Relaxed crystal structures

Zr2WC3 (P-3m1), relaxed in r2SCAN:
{"group": "P-3m1", "cell": {"a": 3.238, "c": 7.923}, "sites": [["W", "1a", 0, 0, 0], ["Zr", "2d", "1/3", "2/3", 0.6741], ["C", "2d", "1/3", "2/3", 0.1502], ["C", "1b", 0, 0, 0.5]]}

Zr3Nb2WC6 (C2/m), relaxed in r2SCAN:
{"group": "C2/m", "cell": {"a": 5.573, "b": 9.654, "c": 5.609, "beta": 109.35}, "sites": [["W", "2a", 0, 0, 0], ["Nb", "4g", 0, 0.3333, 0], ["Zr", "2d", 0, 0.5, 0.5], ["Zr", "4h", 0, 0.1675, 0.5], ["C", "4i", 0.7493, 0, 0.2376], ["C", "8j", 0.2431, 0.1649, 0.2352]]}

Zr2MoC3 (P-3m1), relaxed in r2SCAN:
{"group": "P-3m1", "cell": {"a": 3.243, "c": 7.916}, "sites": [["Mo", "1a", 0, 0, 0], ["Zr", "2d", "1/3", "2/3", 0.6749], ["C", "2d", "1/3", "2/3", 0.1527], ["C", "1b", 0, 0, 0.5]]}

ZrNb2C3 (I4/mmm), relaxed in r2SCAN:
{"group": "I4/mmm", "cell": {"a": 3.223, "c": 13.636}, "sites": [["Zr", "2a", 0, 0, 0], ["Nb", "4e", 0, 0, 0.3325], ["C", "2b", 0, 0, 0.5], ["C", "4e", 0, 0, 0.1696]]}

ZrNb2C3 (P-3m1), relaxed in r2SCAN:
{"group": "P-3m1", "cell": {"a": 3.224, "c": 15.758}, "sites": [["C", "1a", 0, 0, 0], ["Zr", "2d", "1/3", "2/3", 0.0874], ["C", "2d", "1/3", "2/3", 0.8237], ["Nb", "2c", 0, 0, 0.2573], ["C", "2d", "1/3", "2/3", 0.3382], ["Nb", "2d", "1/3", "2/3", 0.5824], ["C", "1b", 0, 0, 0.5]]}

ZrNb2C3 (P-3m1), relaxed in r2SCAN:
{"group": "P-3m1", "cell": {"a": 3.224, "c": 23.642}, "sites": [["Zr", "1a", 0, 0, 0], ["C", "2d", "1/3", "2/3", 0.0588], ["Zr", "2d", "1/3", "2/3", 0.8834], ["C", "2c", 0, 0, 0.1761], ["Nb", "2d", "1/3", "2/3", 0.2302], ["C", "2d", "1/3", "2/3", 0.716], ["Nb", "2c", 0, 0, 0.3369], ["C", "2d", "1/3", "2/3", 0.3921], ["Nb", "2d", "1/3", "2/3", 0.5535], ["C", "1b", 0, 0, 0.5]]}

Zr2MoC3 (P63/mmc), relaxed in r2SCAN:
{"group": "P6_3/mmc", "cell": {"a": 3.218, "c": 15.989}, "sites": [["Mo", "2b", 0, 0, 0.25], ["Zr", "4f", "1/3", "2/3", 0.087], ["C", "4f", "1/3", "2/3", 0.8266], ["C", "2a", 0, 0, 0]]}

Zr2MoC3 (P63/mmc), relaxed in r2SCAN:
{"group": "P6_3/mmc", "cell": {"a": 3.236, "c": 16.169}, "sites": [["Mo", "2a", 0, 0, 0], ["C", "4f", "1/3", "2/3", 0.0753], ["Zr", "4f", "1/3", "2/3", 0.8424], ["C", "2b", 0, 0, 0.25]]}

HfZrWC3 (P3m1), relaxed in PBEsol:
{"group": "P3m1", "cell": {"a": 3.202, "c": 7.831}, "sites": [["W", "1a", 0, 0, 0], ["C", "1b", "1/3", "2/3", 0.1504], ["Zr", "1c", "2/3", "1/3", 0.3265], ["C", "1a", 0, 0, 0.5034], ["Hf", "1b", "1/3", "2/3", 0.6733], ["C", "1c", "2/3", "1/3", 0.8457]]}

ZrNbC2 (P63/mmc), relaxed in r2SCAN:
{"group": "P6_3/mmc", "cell": {"a": 3.226, "c": 10.72}, "sites": [["Zr", "2a", 0, 0, 0], ["C", "4f", "1/3", "2/3", 0.1286], ["Nb", "2d", "1/3", "2/3", 0.75]]}

Zr3Nb2MoC6 (R3m), relaxed in r2SCAN:
{"group": "R3m", "cell": {"a": 3.207, "c": 47.924}, "sites": [["Mo", "3a", 0, 0, 0], ["Nb", "3a", 0, 0, 0.4453], ["Nb", "3a", 0, 0, 0.2227], ["Zr", "3a", 0, 0, 0.7226], ["Zr", "3a", 0, 0, 0.8333], ["Zr", "3a", 0, 0, 0.6126], ["C", "3a", 0, 0, 0.3593], ["C", "3a", 0, 0, 0.0837], ["C", "3a", 0, 0, 0.1385], ["C", "3a", 0, 0, 0.5303], ["C", "3a", 0, 0, 0.9166], ["C", "3a", 0, 0, 0.308]]}

ZrNb2C3 (P63/mmc), relaxed in r2SCAN:
{"group": "P6_3/mmc", "cell": {"a": 3.208, "c": 16.167}, "sites": [["Zr", "2a", 0, 0, 0], ["C", "4f", "1/3", "2/3", 0.0883], ["Nb", "4f", "1/3", "2/3", 0.8378], ["C", "2b", 0, 0, 0.25]]}
